Relaxed point defects in P4ZnBe (P21/c)

Each is one defect in a periodic cell, named by the atoms that it adds and removes. Nearby atoms may have rearranged, and its site needn't be the most stable one. Unless it was free, the lattice is the bulk crystal's, which may come from another functional.

One interstitial P atom (Be8P33Zn8, charge -2, atomic moments summing to 0.5 μB), loosely relaxed in r2SCAN:
49
Lattice="7.0467 0 7.1752 1.5654 6.9341 -7.1773 -1.5654 6.9341 7.1773" pbc="T T T"
Be 1.415 8.705 -4.382
P 1.655 5.188 -4.328
P 2.764 7.05 -4.089
P 3.601 7.375 -2.101
Zn 5.672 6.397 -1.627
Be 0.655 8.642 -0.86
Be 0.656 1.721 -0.812
P 0.881 5.229 -0.764
P 0.89 12.146 -0.759
P 2.038 7.072 -0.586
P 2.007 10.29 -0.459
P 2.025 3.375 -0.418
P 4.188 5.225 0.128
P 6.607 6.923 0.486
P 2.759 2.891 1.599
Zn 2.955 7.655 1.577
P 2.85 10.087 1.559
P 4.94 6.462 1.839
Zn 4.832 3.889 2.023
Zn 4.931 11.049 2.05
P 0.153 5.187 2.847
Be -0.131 8.708 2.772
P 1.267 3.341 3.113
P 1.25 7.074 3.134
P 1.291 10.303 3.069
P 5.854 6.85 4.015
P 5.783 3.587 4.143
P 5.777 10.465 4.161
P 7.011 8.679 4.334
Be 7.192 5.201 4.391
Zn 2.213 2.836 5.212
P 2.085 7.318 5.153
Zn 2.222 9.736 5.206
Zn 4.162 6.305 5.56
P 4.26 3.854 5.694
P 4.162 10.917 5.727
P 0.494 7.04 6.639
P 5.107 3.602 7.689
P 5.054 6.829 7.687
P 5.079 10.479 7.692
P 6.284 1.764 7.934
P 6.253 8.645 7.911
Be 6.475 5.255 7.986
Be 6.42 12.197 7.98
Zn 1.389 7.464 8.772
P 3.497 6.538 9.193
P 4.315 6.821 11.206
P 5.409 8.701 11.498
Be 5.655 5.133 11.56

Be in place of one P atom (Be9P31Zn8, charge +3), loosely relaxed in r2SCAN:
48
Lattice="7.0467 0 7.1752 1.5654 6.9341 -7.1773 -1.5654 6.9341 7.1773" pbc="T T T"
Be 1.446 8.762 -4.37
P 1.715 5.212 -4.301
P 2.811 7.092 -4.043
P 3.661 7.305 -2.024
Zn 5.69 6.26 -1.616
Be 0.673 1.751 -0.805
Be 0.632 8.64 -0.83
P 0.941 12.15 -0.768
P 0.991 5.189 -0.732
P 2.124 3.378 -0.459
P 2.08 7.068 -0.537
P 2.004 10.289 -0.474
P 6.594 6.796 0.533
Be 0.689 3.371 1.094
P 2.859 10.075 1.538
Zn 3 7.66 1.59
Zn 5.132 4.237 2.047
P 5.018 6.597 2.042
Zn 4.877 11.14 2.017
Be -0.15 8.728 2.784
P 0.22 5.192 2.875
P 1.403 3.404 3.087
P 1.248 7.101 3.119
P 1.287 10.316 3.058
P 5.838 6.853 4.067
P 5.814 10.536 4.109
P 5.791 3.565 4.161
P 6.948 8.704 4.326
Be 7.192 5.195 4.366
P 2.092 7.306 5.132
Zn 2.295 9.665 5.154
Zn 2.251 2.735 5.26
Zn 4.102 6.272 5.584
P 4.266 10.787 5.618
P 4.25 3.867 5.658
P 0.514 7.062 6.635
P 5.098 10.503 7.613
P 5.086 3.603 7.661
P 5.04 6.835 7.693
P 6.146 1.719 7.909
P 6.202 8.659 7.917
Be 6.465 5.287 7.998
Be 6.474 12.16 7.989
Zn 1.397 7.111 8.766
P 3.538 6.607 9.238
P 4.321 6.832 11.252
P 5.411 8.707 11.516
Be 5.665 5.18 11.569

Be in place of one P atom (Be9P31Zn8, charge -3), loosely relaxed in r2SCAN:
48
Lattice="7.0467 0 7.1752 1.5654 6.9341 -7.1773 -1.5654 6.9341 7.1773" pbc="T T T"
Be 1.425 8.752 -4.388
P 1.716 5.227 -4.321
P 2.849 7.1 -4.092
P 3.599 7.34 -2.041
Zn 5.635 6.272 -1.579
Be 0.626 1.709 -0.818
P 0.875 5.204 -0.806
Be 0.601 8.625 -0.818
P 0.906 12.174 -0.759
P 2.029 7.045 -0.54
P 1.983 10.279 -0.467
P 1.992 3.35 -0.443
P 6.567 6.83 0.538
Be 2.697 3.245 1.489
P 2.811 10.017 1.541
Zn 2.954 7.538 1.59
Zn 4.711 3.928 1.93
P 5 6.494 2.029
Zn 4.872 11.042 1.98
Be -0.175 8.702 2.789
P 0.07 5.165 2.87
P 1.315 3.388 3.028
P 1.19 7.055 3.12
P 1.281 10.297 3.076
P 5.819 6.821 4.029
P 5.798 3.598 4.081
P 5.765 10.524 4.129
P 6.943 8.701 4.32
Be 7.211 5.202 4.376
Zn 2.144 2.842 5.136
P 2.039 7.338 5.13
Zn 2.138 9.755 5.244
P 4.237 3.843 5.608
Zn 4.08 6.278 5.565
P 4.228 10.764 5.685
P 0.522 7.068 6.694
P 5.075 3.606 7.625
P 4.998 6.806 7.703
P 5.09 10.545 7.695
P 6.174 1.737 7.916
P 6.161 8.652 7.92
Be 6.474 5.254 7.978
Be 6.476 12.196 7.989
Zn 1.589 7.96 8.773
P 3.423 6.495 9.196
P 4.236 6.818 11.223
P 5.357 8.686 11.518
Be 5.631 5.194 11.574

Be in place of one P atom (Be9P31Zn8, charge +2, atomic moments summing to 0.6 μB), loosely relaxed in r2SCAN:
48
Lattice="7.0467 0 7.1752 1.5654 6.9341 -7.1773 -1.5654 6.9341 7.1773" pbc="T T T"
Be 1.453 8.774 -4.352
P 1.706 5.202 -4.312
P 2.806 7.088 -4.041
P 3.646 7.315 -2.018
Zn 5.681 6.28 -1.589
Be 0.66 1.76 -0.834
P 0.942 5.208 -0.778
Be 0.619 8.638 -0.828
P 0.93 12.154 -0.766
P 2.106 3.388 -0.542
P 2.06 7.062 -0.544
P 2.001 10.283 -0.467
P 6.619 6.83 0.541
Be 1.008 3.335 1.184
P 2.838 10.058 1.538
Zn 2.967 7.629 1.582
Zn 5.143 4.255 2.037
P 5.016 6.609 2.025
Zn 4.876 11.097 2.004
Be -0.16 8.724 2.783
P 0.184 5.179 2.887
P 1.232 7.088 3.123
P 1.29 10.305 3.065
P 1.403 3.405 3.174
P 5.775 3.569 4.147
P 5.824 6.853 4.054
P 5.806 10.537 4.108
P 6.941 8.703 4.325
Be 7.19 5.205 4.361
P 2.085 7.319 5.13
Zn 2.284 9.688 5.147
Zn 2.243 2.743 5.289
Zn 4.096 6.266 5.582
P 4.259 10.801 5.619
P 4.248 3.856 5.665
P 0.501 7.073 6.625
P 5.103 10.513 7.608
P 5.089 3.62 7.663
P 5.047 6.818 7.693
P 6.185 1.758 7.915
P 6.193 8.656 7.919
Be 6.494 5.257 7.994
Be 6.486 12.175 7.988
Zn 1.39 7.099 8.757
P 3.533 6.577 9.23
P 4.293 6.824 11.251
P 5.385 8.698 11.503
Be 5.663 5.187 11.569

Be in place of one P atom (Be9P31Zn8, charge -2, atomic moments summing to 0.5 μB), loosely relaxed in r2SCAN:
48
Lattice="7.0467 0 7.1752 1.5654 6.9341 -7.1773 -1.5654 6.9341 7.1773" pbc="T T T"
Be 1.412 8.735 -4.382
P 1.724 5.222 -4.336
P 2.849 7.108 -4.09
P 3.603 7.341 -2.045
Zn 5.631 6.269 -1.588
Be 0.636 1.703 -0.795
P 0.863 5.209 -0.815
Be 0.598 8.613 -0.832
P 0.93 12.182 -0.737
P 2.028 7.041 -0.554
P 1.99 3.374 -0.479
P 1.984 10.272 -0.47
P 6.55 6.802 0.536
Be 2.608 3.244 1.482
P 2.813 10.001 1.533
Zn 2.96 7.539 1.579
Zn 4.751 3.601 1.959
P 4.975 6.459 2.016
Zn 4.863 11.043 1.99
Be -0.172 8.699 2.79
P 0.066 5.182 2.872
P 1.286 3.402 3.058
P 1.195 7.057 3.121
P 1.283 10.293 3.061
P 5.789 6.791 4.016
P 5.799 3.563 4.11
P 5.777 10.519 4.129
P 6.912 8.667 4.312
Be 7.206 5.195 4.357
P 2.038 7.334 5.136
Zn 2.148 2.832 5.153
Zn 2.144 9.757 5.211
P 4.236 3.822 5.63
Zn 4.068 6.258 5.571
P 4.228 10.763 5.657
P 0.541 7.079 6.709
P 5.069 3.589 7.644
P 5.005 6.8 7.705
P 5.089 10.513 7.664
P 6.157 1.71 7.928
P 6.176 8.632 7.916
Be 6.471 5.243 7.979
Be 6.468 12.183 7.989
Zn 1.632 7.946 8.817
P 3.449 6.504 9.219
P 4.253 6.807 11.242
P 5.379 8.663 11.537
Be 5.649 5.196 11.595

Zn in place of one P atom (Be8P31Zn9, charge +1), loosely relaxed in r2SCAN:
48
Lattice="7.0467 0 7.1752 1.5654 6.9341 -7.1773 -1.5654 6.9341 7.1773" pbc="T T T"
Be 1.406 8.77 -4.369
P 1.67 5.212 -4.327
P 2.767 7.102 -4.04
P 3.61 7.347 -2.023
Zn 5.646 6.303 -1.589
Be 0.622 1.769 -0.819
P 0.876 5.27 -0.806
Be 0.583 8.656 -0.823
P 0.889 12.183 -0.761
P 2.045 3.418 -0.739
P 2.034 7.092 -0.54
P 1.967 10.305 -0.461
P 6.583 6.879 0.525
Zn 2.38 3.331 1.415
P 2.796 10.078 1.523
Zn 2.922 7.643 1.584
P 4.978 6.621 2.007
Zn 4.862 11.081 1.983
Zn 5.139 4.26 2.057
Be -0.19 8.741 2.78
P 0.112 5.234 2.878
P 1.269 10.317 3.036
P 1.206 7.111 3.132
P 1.261 3.424 3.289
P 5.785 6.864 4.035
P 5.789 10.561 4.099
P 5.745 3.58 4.171
P 6.908 8.711 4.328
Be 7.175 5.233 4.364
P 2.06 7.369 5.132
Zn 2.265 9.754 5.072
Zn 2.194 2.799 5.316
Zn 4.063 6.278 5.574
P 4.242 10.824 5.608
P 4.21 3.87 5.685
P 0.477 7.097 6.624
P 5.08 10.542 7.602
P 5.086 3.644 7.668
P 5.02 6.831 7.683
P 6.182 1.776 7.937
P 6.156 8.672 7.919
Be 6.497 5.269 7.993
Be 6.458 12.226 7.988
Zn 1.346 7.08 8.762
P 3.503 6.585 9.221
P 4.254 6.835 11.241
P 5.356 8.703 11.509
Be 5.657 5.214 11.571

Zn in place of one P atom (Be8P31Zn9, charge -3), relaxed in r2SCAN:
48
Lattice="7.0467 0 7.1752 1.5654 6.9341 -7.1773 -1.5654 6.9341 7.1773" pbc="T T T"
P 1.731 5.271 -4.322
Be 1.348 8.655 -4.302
P 2.799 7.189 -4.028
P 3.629 7.323 -1.986
Zn 5.645 6.273 -1.565
Be 0.63 1.722 -0.778
Be 0.608 8.626 -0.789
P 0.934 12.171 -0.76
P 0.89 5.216 -0.745
P 2.055 3.367 -0.547
P 2.064 7.052 -0.524
P 2.02 10.272 -0.477
P 6.602 6.856 0.505
P 2.937 3.103 1.415
P 2.811 10.056 1.542
Zn 2.974 7.614 1.607
Zn 4.903 4.141 1.933
P 5.037 6.557 2.02
Zn 4.902 11.052 1.996
Be -0.186 8.767 2.799
P 0.124 5.286 2.86
Zn 1.35 3.395 3.045
P 1.184 7.174 3.097
P 1.262 10.325 3.057
P 5.744 3.613 4.109
P 5.783 6.802 4.087
P 5.839 10.54 4.113
Be 7.227 5.196 4.392
P 6.925 8.665 4.36
P 2.055 7.387 5.111
Zn 2.226 9.779 5.141
Zn 2.192 2.748 5.176
Zn 4.01 6.198 5.547
P 4.285 10.791 5.63
P 4.205 3.795 5.665
P 0.52 7.071 6.646
P 5.138 10.585 7.635
P 5.159 3.621 7.73
P 4.965 6.839 7.685
P 6.151 8.667 7.934
P 6.248 1.745 8.022
Be 6.477 5.301 8.044
Be 6.514 12.237 7.992
Zn 1.442 7.687 8.767
P 3.44 6.539 9.231
P 4.255 6.831 11.259
Be 5.694 5.235 11.55
P 5.35 8.723 11.533

Zn in place of one P atom (Be8P31Zn9, charge -2, atomic moments summing to 0.4 μB), relaxed in r2SCAN:
48
Lattice="7.0467 0 7.1752 1.5654 6.9341 -7.1773 -1.5654 6.9341 7.1773" pbc="T T T"
P 1.74 5.251 -4.311
Be 1.348 8.659 -4.294
P 2.805 7.181 -4.028
P 3.622 7.302 -1.995
Zn 5.657 6.279 -1.565
Be 0.627 1.728 -0.778
Be 0.603 8.624 -0.79
P 0.928 12.177 -0.758
P 0.894 5.214 -0.731
P 2.056 3.367 -0.539
P 2.056 7.049 -0.518
P 2.006 10.278 -0.484
P 6.606 6.86 0.529
P 2.98 3.094 1.408
P 2.814 10.052 1.526
Zn 2.969 7.613 1.608
Zn 4.933 4.151 1.935
P 5.032 6.564 2.03
Zn 4.882 11.065 1.995
Be -0.185 8.763 2.799
P 0.125 5.268 2.875
Zn 1.366 3.381 2.999
P 1.271 10.312 3.047
P 1.179 7.161 3.096
P 5.764 3.611 4.12
P 5.796 6.803 4.079
P 5.821 10.543 4.118
Be 7.239 5.195 4.403
P 6.913 8.669 4.361
P 2.046 7.383 5.106
Zn 2.222 9.778 5.14
Zn 2.185 2.723 5.194
Zn 4.026 6.244 5.563
P 4.275 10.797 5.643
P 4.206 3.819 5.653
P 0.513 7.074 6.645
P 5.151 10.586 7.635
P 5.113 3.633 7.684
P 4.974 6.843 7.698
P 6.155 8.668 7.937
P 6.216 1.765 8.005
Be 6.467 5.294 8.041
Be 6.52 12.234 8.004
Zn 1.445 7.676 8.758
P 3.437 6.541 9.232
P 4.254 6.835 11.251
P 5.357 8.716 11.533
Be 5.685 5.233 11.554

P in place of one Be atom (Be7P33Zn8, charge +1), relaxed in r2SCAN:
48
Lattice="7.0467 0 7.1752 1.5654 6.9341 -7.1773 -1.5654 6.9341 7.1773" pbc="T T T"
P 1.608 5.215 -4.364
P 1.25 8.901 -4.435
P 2.712 7.146 -4.09
P 3.54 7.344 -2.065
Zn 5.6 6.251 -1.663
Be 0.676 1.664 -0.943
P 0.928 12.138 -0.752
P 0.911 5.202 -0.746
Be 0.602 8.59 -0.624
P 2.01 3.337 -0.504
P 2.063 7.025 -0.49
P 1.994 10.254 -0.452
P 6.559 6.802 0.447
P 2.868 3.109 1.492
Zn 3.008 7.615 1.617
P 2.826 10.041 1.555
Zn 4.892 4.201 1.97
Zn 4.905 11 2.009
P 5.061 6.599 2.052
P 0.111 5.205 2.832
Be -0.195 8.733 2.787
P 1.408 3.434 3.058
P 1.223 7.079 3.102
P 1.272 10.35 3.06
P 5.766 3.575 4.093
P 5.806 6.769 4.119
P 5.798 10.462 4.155
Be 7.216 5.155 4.418
P 6.797 8.592 4.656
P 2.056 7.32 5.111
Zn 2.203 2.779 5.241
Zn 2.204 9.73 5.169
P 4.243 3.82 5.638
Zn 4.041 6.228 5.596
P 4.226 10.775 5.629
P 0.516 7.044 6.63
P 6.174 1.652 7.622
P 5.09 3.564 7.631
P 5.052 10.537 7.638
P 4.976 6.798 7.709
Be 6.453 12.177 7.935
Be 6.458 5.235 7.971
P 6.095 8.649 7.988
Zn 1.427 7.613 8.751
P 3.434 6.486 9.228
P 4.271 6.776 11.231
P 5.347 8.676 11.456
Be 5.679 5.136 11.586

P in place of one Be atom (Be7P33Zn8, charge +3), loosely relaxed in r2SCAN:
48
Lattice="7.0467 0 7.1752 1.5654 6.9341 -7.1773 -1.5654 6.9341 7.1773" pbc="T T T"
P 1.394 8.716 -4.399
P 1.622 5.162 -4.35
P 2.831 7.016 -4.053
P 3.585 7.373 -2.028
Zn 5.649 6.286 -1.64
Be 0.634 1.715 -0.829
P 0.893 5.24 -0.756
Be 0.608 8.651 -0.782
P 0.903 12.179 -0.75
P 1.987 3.374 -0.501
P 2.032 7.068 -0.528
P 1.974 10.301 -0.474
P 6.522 6.791 0.549
P 2.796 3.11 1.507
P 2.802 10.048 1.526
Zn 2.944 7.642 1.588
Zn 4.857 4.137 1.999
P 4.951 6.553 2.032
Zn 4.789 11.135 1.972
P 0.06 5.252 2.826
Be -0.205 8.731 2.77
P 1.325 3.457 3.072
P 1.216 7.088 3.114
P 1.276 10.315 3.062
P 5.816 6.778 4.022
P 5.766 3.591 4.115
P 5.764 10.593 4.073
Be 7.22 5.161 4.406
P 6.821 8.689 4.371
P 2.035 7.342 5.124
Zn 2.196 9.734 5.173
Zn 2.195 2.826 5.257
P 4.239 3.855 5.642
Zn 4.049 6.291 5.603
P 4.225 10.784 5.62
P 0.493 7.072 6.644
P 5.034 10.554 7.632
P 5.03 3.681 7.672
P 4.977 6.845 7.694
P 6.071 1.737 7.84
P 6.12 8.683 7.908
Be 6.455 5.298 7.96
Be 6.452 12.182 7.961
Zn 1.446 7.64 8.722
P 3.441 6.579 9.224
P 4.265 6.827 11.234
P 5.351 8.702 11.512
Be 5.665 5.205 11.591

P in place of one Be atom (Be7P33Zn8, charge -1), loosely relaxed in r2SCAN:
48
Lattice="7.0467 0 7.1752 1.5654 6.9341 -7.1773 -1.5654 6.9341 7.1773" pbc="T T T"
P 1.742 5.185 -4.304
P 2.891 6.972 -4.004
P 3.629 7.291 -2.013
Zn 5.65 6.288 -1.543
Be 0.662 1.705 -0.975
P 0.901 5.229 -0.742
P 0.908 12.142 -0.746
Be 0.606 8.623 -0.644
P 1.991 3.354 -0.496
P 2.075 7.053 -0.486
P 2.005 10.267 -0.45
P 6.647 6.844 0.502
P 2.746 3.081 1.533
Zn 3.023 7.616 1.619
P 2.83 10.032 1.562
Zn 4.822 4.22 1.977
Zn 4.904 11.026 2
P 5.114 6.663 2.059
P 7.874 9.178 2.608
P 0.07 5.226 2.835
Be -0.176 8.684 2.769
P 1.135 3.328 3.034
P 1.25 7.06 3.111
P 1.269 10.251 3.073
P 5.772 3.633 4.058
P 5.882 6.856 4.12
P 5.764 10.543 4.178
Be 7.256 5.193 4.397
P 6.858 8.747 4.61
P 2.047 7.354 5.128
Zn 2.132 2.741 5.156
Zn 2.196 9.755 5.194
P 4.158 3.898 5.501
Zn 4.075 6.308 5.542
P 4.187 10.84 5.683
P 0.486 7.062 6.635
P 6.131 1.798 7.549
P 5.005 3.625 7.519
P 4.978 6.829 7.689
P 5.032 10.568 7.677
Be 6.424 5.247 7.955
P 6.101 8.673 7.976
Be 6.499 12.189 8.02
Zn 1.389 7.561 8.784
P 3.444 6.522 9.21
P 4.24 6.829 11.236
P 5.346 8.705 11.42
Be 5.645 5.196 11.589

P in place of one Be atom (Be7P33Zn8, charge -3), loosely relaxed in r2SCAN:
48
Lattice="7.0467 0 7.1752 1.5654 6.9341 -7.1773 -1.5654 6.9341 7.1773" pbc="T T T"
P 2.207 7.105 -4.601
P 1.395 5.079 -4.474
P 3.925 6.56 -3.488
P 3.801 7.563 -1.616
Zn 5.765 6.322 -1.466
Be 0.546 8.659 -0.861
Be 0.529 1.737 -0.805
P 0.891 5.242 -0.778
P 0.836 12.194 -0.765
P 1.97 3.359 -0.477
P 1.929 10.325 -0.485
P 2 7.101 -0.447
P 6.62 6.883 0.6
P 2.754 10.096 1.537
P 2.777 3.163 1.552
Zn 2.93 7.668 1.636
Zn 4.821 4.215 1.965
P 5.003 6.619 2.045
Zn 4.838 11.123 1.962
Be -0.241 8.741 2.72
P 0.117 5.141 2.815
P 1.176 3.254 3.031
P 1.167 10.325 3.025
P 1.154 7.093 3.082
P 5.699 3.635 4.107
P 5.799 6.888 4.081
P 5.744 10.518 4.088
P 6.976 8.726 4.254
Be 7.138 5.195 4.39
P 1.94 7.373 5.109
Zn 2.11 9.78 5.127
Zn 2.107 2.938 5.161
Zn 4.008 6.364 5.543
P 4.127 3.961 5.589
P 4.132 10.838 5.564
P 0.427 7.103 6.701
P 4.974 3.608 7.567
P 4.921 10.518 7.558
P 5.018 6.821 7.661
P 6.131 1.824 7.945
Be 6.432 5.223 7.949
P 6.1 8.692 7.864
Be 6.318 12.1 7.882
Zn 1.424 7.734 8.806
P 3.458 6.609 9.174
P 4.279 6.846 11.214
Be 5.643 5.184 11.529
P 5.34 8.737 11.483

P in place of one Be atom (Be7P33Zn8, charge +2, atomic moments summing to 0.5 μB), relaxed in r2SCAN:
48
Lattice="7.0467 0 7.1752 1.5654 6.9341 -7.1773 -1.5654 6.9341 7.1773" pbc="T T T"
P 1.616 5.209 -4.355
P 1.327 8.829 -4.411
P 2.772 7.107 -4.082
P 3.556 7.371 -2.052
Zn 5.612 6.281 -1.649
Be 0.647 1.7 -0.891
P 0.899 5.233 -0.753
P 0.905 12.17 -0.753
Be 0.596 8.631 -0.701
P 1.99 3.366 -0.498
P 2.042 7.06 -0.51
P 1.974 10.29 -0.461
P 6.53 6.809 0.5
P 2.842 3.127 1.496
P 2.805 10.055 1.541
Zn 2.957 7.64 1.608
Zn 4.881 4.187 1.981
P 4.992 6.593 2.039
Zn 4.845 11.067 1.985
P 0.08 5.235 2.828
Be -0.207 8.743 2.779
P 1.377 3.462 3.063
P 1.206 7.092 3.118
P 1.264 10.345 3.06
P 5.761 3.596 4.106
P 5.804 6.786 4.065
P 5.767 10.54 4.118
Be 7.213 5.172 4.409
P 6.784 8.655 4.534
P 2.043 7.346 5.122
Zn 2.19 9.744 5.17
Zn 2.19 2.819 5.253
P 4.228 3.855 5.634
Zn 4.046 6.276 5.594
P 4.212 10.797 5.627
P 0.496 7.068 6.633
P 5.059 3.63 7.639
P 5.044 10.557 7.631
P 6.115 1.702 7.707
P 4.973 6.829 7.702
Be 6.447 12.196 7.95
Be 6.453 5.274 7.964
P 6.102 8.674 7.951
Zn 1.444 7.646 8.724
P 3.429 6.533 9.22
P 4.257 6.811 11.227
P 5.34 8.699 11.481
Be 5.662 5.182 11.586

P in place of one Be atom (Be7P33Zn8, charge -2, atomic moments summing to 0.5 μB), loosely relaxed in r2SCAN:
48
Lattice="7.0467 0 7.1752 1.5654 6.9341 -7.1773 -1.5654 6.9341 7.1773" pbc="T T T"
P 1.395 5.087 -4.495
P 2.065 7.179 -4.388
P 3.906 6.569 -3.546
P 3.842 7.576 -1.656
Zn 5.76 6.279 -1.464
Be 0.554 8.662 -0.882
Be 0.524 1.734 -0.819
P 0.905 5.254 -0.804
P 0.833 12.191 -0.78
P 1.958 3.362 -0.483
P 2.029 7.112 -0.494
P 1.93 10.326 -0.498
P 6.604 6.873 0.593
P 2.78 3.169 1.54
P 2.751 10.095 1.526
Zn 2.923 7.66 1.625
Zn 4.825 4.206 1.961
P 4.988 6.603 2.037
Zn 4.837 11.113 1.954
Be -0.236 8.742 2.734
P 0.12 5.149 2.821
P 1.195 3.273 3.03
P 1.175 10.338 3.026
P 1.158 7.092 3.124
P 5.687 3.629 4.108
P 5.778 6.877 4.07
P 5.718 10.519 4.085
P 6.937 8.722 4.247
Be 7.127 5.197 4.371
P 1.966 7.375 5.146
Zn 2.107 9.785 5.137
Zn 2.126 2.972 5.161
P 4.156 3.953 5.624
Zn 4.031 6.357 5.566
P 4.127 10.822 5.583
P 0.415 7.104 6.684
P 5.026 3.606 7.601
P 4.94 10.507 7.565
P 5.038 6.82 7.664
Be 6.463 5.238 7.95
P 6.124 8.685 7.866
Be 6.316 12.104 7.862
P 6.155 1.779 7.958
Zn 1.438 7.747 8.785
P 3.466 6.596 9.153
P 4.253 6.838 11.204
Be 5.625 5.177 11.518
P 5.315 8.731 11.478

P in place of one Zn atom (Be8P33Zn7, charge +1, atomic moments summing to 1 μB), loosely relaxed in r2SCAN:
48
Lattice="7.0467 0 7.1752 1.5654 6.9341 -7.1773 -1.5654 6.9341 7.1773" pbc="T T T"
P 1.718 5.19 -4.354
Be 1.313 8.74 -4.407
P 2.702 7.131 -3.995
P 3.609 7.331 -2.006
Zn 5.648 6.264 -1.61
Be 0.542 1.72 -0.827
Be 0.604 8.625 -0.82
P 0.908 5.223 -0.737
P 0.941 12.153 -0.707
P 1.976 3.314 -0.527
P 2.058 7.056 -0.486
P 2.024 10.269 -0.472
P 6.551 6.797 0.517
P 2.736 2.962 1.52
P 2.836 10.018 1.538
Zn 3.001 7.605 1.598
Zn 4.856 4.038 1.977
P 4.991 6.488 2.027
Zn 4.863 11.054 1.99
P 0.147 5.196 2.843
Be -0.166 8.713 2.762
P 1.236 3.326 3.105
P 1.244 7.075 3.072
P 1.302 10.29 3.063
P 5.817 6.785 4.045
P 5.79 3.584 4.1
P 5.791 10.536 4.122
P 6.899 8.671 4.329
Be 7.247 5.187 4.389
P 2.066 7.333 5.096
Zn 2.22 2.787 5.204
Zn 2.217 9.724 5.173
P 4.243 3.848 5.624
Zn 4.082 6.261 5.58
P 4.233 10.788 5.629
P 0.474 7.12 6.58
P 5.049 3.606 7.635
P 5.061 10.529 7.634
P 5.033 6.828 7.682
P 6.112 1.719 7.913
P 6.168 8.669 7.909
Be 6.466 5.231 7.987
Be 6.457 12.183 7.981
P 1.111 7.603 8.733
P 3.52 6.523 9.215
P 4.288 6.808 11.237
P 5.377 8.687 11.486
Be 5.703 5.182 11.588

P in place of one Zn atom (Be8P33Zn7, charge -1), loosely relaxed in r2SCAN:
48
Lattice="7.0467 0 7.1752 1.5654 6.9341 -7.1773 -1.5654 6.9341 7.1773" pbc="T T T"
P 1.657 5.176 -4.358
Be 1.244 8.785 -4.397
P 2.526 7.158 -3.91
P 3.534 7.334 -2.01
Zn 5.636 6.306 -1.719
Be 0.661 1.582 -0.787
Be 0.613 8.611 -0.834
P 0.931 12.159 -0.768
P 0.954 5.126 -0.725
P 2.033 7.009 -0.45
P 1.994 10.255 -0.481
P 2.048 3.211 -0.444
P 6.541 6.793 0.462
P 2.837 10.044 1.522
Zn 3.003 7.614 1.589
P 2.765 2.913 1.651
Zn 4.835 11.205 1.934
Zn 4.865 4.01 2.001
P 5 6.482 2.001
P 2.813 0.752 2.215
Be -0.171 8.717 2.739
P 0.122 5.194 2.799
P 1.23 7.074 3.006
P 1.213 3.341 3.135
P 1.295 10.303 3.066
P 5.83 6.766 4.015
P 5.815 3.541 4.125
P 5.723 10.549 4.083
P 6.844 8.695 4.315
Be 7.243 5.139 4.411
P 2.022 7.271 5.037
Zn 2.195 2.771 5.213
Zn 2.209 9.646 5.179
Zn 4.067 6.256 5.513
P 4.238 3.813 5.613
P 4.19 10.807 5.609
P 0.641 6.984 6.696
P 5.048 3.583 7.624
P 5.15 6.778 7.576
P 5.034 10.519 7.61
P 6.13 1.698 7.897
Be 6.506 5.179 7.938
P 6.179 8.67 7.868
Be 6.452 12.17 7.932
P 3.541 6.682 9.06
P 4.3 6.799 11.146
Be 5.671 5.176 11.55
P 5.415 8.637 11.515

P in place of one Zn atom (Be8P33Zn7, charge -3), loosely relaxed in r2SCAN:
48
Lattice="7.0467 0 7.1752 1.5654 6.9341 -7.1773 -1.5654 6.9341 7.1773" pbc="T T T"
Be 1.318 8.764 -4.426
P 1.465 5.064 -4.331
P 2.455 7.002 -4.012
P 3.479 7.284 -2.079
Zn 5.604 6.292 -1.763
Be 0.629 8.674 -0.833
Be 0.722 1.629 -0.693
P 0.946 5.185 -0.729
P 0.966 12.213 -0.673
P 2.025 7.069 -0.476
P 2.033 10.293 -0.495
P 2.092 3.31 -0.427
P 6.544 6.825 0.44
P 2.869 3.061 1.55
Zn 3.024 7.635 1.546
P 2.849 10.038 1.518
Zn 4.861 4.115 2.006
P 5.029 6.546 2.006
Zn 4.832 11.27 1.953
Be -0.149 8.706 2.734
P 0.143 5.196 2.806
P 1.266 7.069 2.943
P 1.297 3.339 3.02
P 1.273 10.305 3.054
P 5.835 6.824 4.031
P 5.784 10.597 4.103
P 5.805 3.548 4.154
P 6.907 8.738 4.314
Be 7.167 5.138 4.468
Zn 2.18 2.748 5.144
P 1.917 7.257 5.07
Zn 2.195 9.61 5.169
Zn 4.016 6.331 5.515
P 4.198 3.834 5.618
P 4.191 10.804 5.581
P 0.66 7.011 7.037
P 5.03 3.61 7.625
P 5.184 6.817 7.566
P 5.005 10.532 7.596
P 6.129 1.735 7.893
Be 6.509 5.205 7.948
P 6.202 8.712 7.86
Be 6.411 12.156 7.94
P 3.58 6.739 9.052
P 1.068 6.688 9.294
P 4.323 6.815 11.152
Be 5.734 5.235 11.612
P 5.456 8.649 11.562

P in place of one Zn atom (Be8P33Zn7, charge -2, atomic moments summing to 0.5 μB), loosely relaxed in r2SCAN:
48
Lattice="7.0467 0 7.1752 1.5654 6.9341 -7.1773 -1.5654 6.9341 7.1773" pbc="T T T"
Be 1.351 8.778 -4.432
P 1.537 5.118 -4.314
P 2.561 7.043 -4.049
P 3.537 7.313 -2.049
Zn 5.63 6.292 -1.684
Be 0.627 8.664 -0.817
Be 0.67 1.669 -0.741
P 0.945 5.201 -0.734
P 0.932 12.169 -0.742
P 2.042 7.069 -0.481
P 2.03 10.289 -0.489
P 2.056 3.328 -0.43
P 6.564 6.827 0.482
P 2.844 10.026 1.528
P 2.851 3.088 1.556
Zn 3.008 7.634 1.567
Zn 4.852 4.136 1.99
P 5.028 6.556 2.023
Zn 4.864 11.188 1.965
P 0.137 5.213 2.822
Be -0.164 8.718 2.751
P 1.298 3.366 3.031
P 1.249 7.085 3.005
P 1.275 10.306 3.066
P 5.846 6.815 4.041
P 5.795 3.563 4.135
P 5.79 10.558 4.1
P 6.931 8.715 4.325
Be 7.189 5.139 4.457
P 1.981 7.288 5.091
Zn 2.188 2.775 5.159
Zn 2.187 9.663 5.189
Zn 4.062 6.315 5.543
P 4.214 3.848 5.62
P 4.211 10.798 5.595
P 0.57 7.02 6.84
P 5.047 3.625 7.628
P 5.126 6.839 7.621
P 5.03 10.548 7.609
P 6.136 1.75 7.893
P 6.192 8.709 7.882
Be 6.499 5.241 7.962
Be 6.445 12.171 7.957
P 0.957 6.432 9.033
P 3.517 6.672 9.125
P 4.301 6.801 11.194
P 5.416 8.662 11.54
Be 5.706 5.197 11.575
